Relaxed structures from a DFT study of the aqueous equilibrium [Ga(H2O)6]³⁺ + C6H5O⁻ ⇌ [Ga(C6H5O)(H2O)5]²⁺ + H2O; ligand, in any protonation state: phenolate

They can include metastable forms and fragments. Learned potentials proposed many of the starting structures.

A dissolved species (6 C, 1 Ga, 15 H and 6 O atoms, charge +2, singlet), relaxed in B3LYP-D4 in a continuum of water:
28
pbc="F F F"
Ga 1.089 -1.079 -0.284
O -0.438 -0.843 0.758
C -1.197 0.282 0.736
C -0.981 1.301 1.681
C -1.775 2.451 1.672
C -2.793 2.605 0.724
C -3.012 1.591 -0.217
C -2.223 0.437 -0.213
H -0.187 1.177 2.422
H -1.596 3.234 2.415
H -3.412 3.506 0.719
H -3.806 1.698 -0.961
H -2.395 -0.356 -0.945
O 1.484 -2.884 0.553
O 2.751 -1.457 -1.392
O 2.325 -0.227 1.084
O 0.107 -2.029 -1.78
O 1.023 0.668 -1.337
H 1.111 1.475 -0.799
H 1.889 0.391 1.697
H 3.422 -2.028 -0.981
H 0.489 -1.984 -2.674
H 0.847 -3.585 0.33
H 3.123 0.222 0.753
H -0.837 -1.806 -1.861
H 1.551 -2.873 1.524
H 0.221 0.791 -1.878
H 3.219 -0.679 -1.745

A dissolved species (6 C, 1 Ga, 15 H and 6 O atoms, charge +2, singlet), relaxed in B3LYP-D4 in a continuum of water:
28
pbc="F F F"
Ga 0.125 1.691 -0.859
O -0.809 0.373 0.496
C -0.468 -0.953 0.794
C -0.855 -1.947 -0.102
C -0.497 -3.271 0.168
C 0.223 -3.587 1.326
C 0.591 -2.574 2.217
C 0.252 -1.244 1.953
H -1.428 -1.686 -0.994
H -0.792 -4.06 -0.528
H 0.495 -4.625 1.534
H 1.151 -2.814 3.124
H 0.537 -0.437 2.633
O 0.885 2.904 -2.021
O 1.159 0.136 -1.642
O -1.045 2.983 0.217
O 1.541 1.893 0.589
O -1.472 1.254 -2.022
H -1.913 0.396 -1.895
H -0.582 3.766 0.564
H 2.397 2.216 0.259
H 0.647 -0.557 -2.095
H 0.519 3.792 -1.898
H 1.733 1.132 1.166
H -1.832 3.311 -0.253
H 1.788 -0.322 -1.056
H -1.318 1.358 -2.977
H -1.032 0.872 1.303

A dissolved species (6 C, 1 Ga, 15 H and 6 O atoms, charge +2, singlet), relaxed in B3LYP-D4 in a continuum of water:
28
pbc="F F F"
Ga 1.504 -0.135 -0.206
O -0.002 0.311 -1.208
C -1.256 0.367 -0.695
C -1.731 1.545 -0.089
C -3.031 1.601 0.419
C -3.879 0.49 0.332
C -3.41 -0.682 -0.274
C -2.111 -0.747 -0.785
H -1.07 2.413 -0.025
H -3.386 2.524 0.887
H -4.895 0.537 0.73
H -4.062 -1.556 -0.352
H -1.745 -1.659 -1.263
O 0.611 -0.326 1.623
O 3.205 -0.593 0.816
O 2.671 -0.014 -1.858
O 1.293 -2.129 -0.531
O 1.984 1.786 0.212
H 3.423 0.602 -1.812
H -0.049 -1.04 1.685
H 1.632 -2.733 0.153
H 2.51 1.957 1.013
H 3.894 -1.074 0.325
H 3.022 -0.856 -2.199
H 0.385 -2.414 -0.735
H 1.236 2.408 0.222
H 3.085 -1.059 1.662
H 0.17 0.477 1.954

A dissolved species (6 C, 1 Ga, 15 H and 6 O atoms, charge +2, singlet), relaxed in B3LYP-D4 in a continuum of water:
28
pbc="F F F"
Ga -1.092 -0.907 -0.562
O -0.895 0.347 0.803
C 0.253 1.035 1.029
C 0.488 2.263 0.384
C 1.666 2.975 0.631
C 2.624 2.477 1.522
C 2.39 1.258 2.168
C 1.216 0.539 1.926
H -0.263 2.651 -0.309
H 1.834 3.928 0.122
H 3.544 3.036 1.712
H 3.129 0.859 2.869
H 1.031 -0.411 2.433
O -0.467 -2.461 0.591
O -3.003 -1.259 0.013
O 0.769 -0.755 -1.391
O -1.803 0.429 -1.907
O -1.411 -2.279 -2.031
H -3.67 -1.304 -0.694
H 1.501 -1.008 -0.802
H -0.018 -3.2 0.144
H -1.645 0.247 -2.85
H -0.609 -2.641 -2.448
H -1.537 1.351 -1.747
H -1.973 -3.039 -1.798
H -3.139 -2.045 0.571
H 0.994 0.127 -1.737
H 0.086 -2.213 1.354

A dissolved species with 12 outer waters (6 C, 1 Ga, 39 H and 18 O atoms, charge +2, singlet), relaxed in B3LYP-D4 in a continuum of water:
64
pbc="F F F"
Ga 0.535 0.031 -0.673
O -0.972 0.891 -1.518
C -2.257 0.636 -1.168
C -2.92 1.465 -0.245
C -4.241 1.193 0.125
C -4.921 0.096 -0.419
C -4.268 -0.719 -1.352
C -2.95 -0.452 -1.728
H -2.384 2.311 0.189
H -4.741 1.843 0.849
H -5.952 -0.116 -0.125
H -4.791 -1.573 -1.792
H -2.435 -1.089 -2.451
O 0.124 0.82 1.154
O 2.17 -0.756 0.176
O 1.031 -0.897 -2.403
O -0.493 -1.609 -0.155
O 1.694 1.652 -1.16
H 1.784 -0.452 -2.867
H -0.668 0.406 1.571
H 0.066 -2.384 0.13
H 2.187 2.04 -0.383
H 2.921 -1.025 -0.415
H 1.32 -1.843 -2.293
H -1.138 -1.422 0.583
H 1.135 2.404 -1.493
H 2.564 -0.273 0.963
H 0 1.815 1.157
O 3.285 0.533 2.195
H 2.799 0.422 3.026
H 3.101 1.458 1.904
O 4.123 -1.53 -1.527
H 5.052 -1.561 -1.254
H 4.047 -0.814 -2.2
O 0.029 3.465 1.057
H -0.629 3.944 1.618
H -0.182 3.671 0.121
O -0.247 3.412 -1.712
H -0.711 2.53 -1.757
H -0.446 3.889 -2.531
O 2.677 2.904 0.998
H 3.289 3.649 0.894
H 1.784 3.291 1.17
O 2.134 -3.329 -2.002
H 3.009 -2.89 -1.888
H 2.236 -3.967 -2.725
O 3.246 0.481 -3.164
H 3.477 0.918 -3.997
H 2.911 1.177 -2.56
O -2.145 -3.038 3.348
H -1.487 -3.096 4.058
H -1.865 -3.712 2.677
O -1.985 -0.79 1.887
H -2.084 -1.567 2.5
H -2.878 -0.502 1.639
O -1.824 4.743 2.607
H -2.297 4.123 3.186
H -1.444 5.399 3.212
O 0.957 -3.781 0.403
H 1.442 -3.768 -0.46
H 1.633 -3.653 1.086
O -1.455 -4.774 1.35
H -0.578 -4.528 0.979
H -1.372 -5.706 1.603
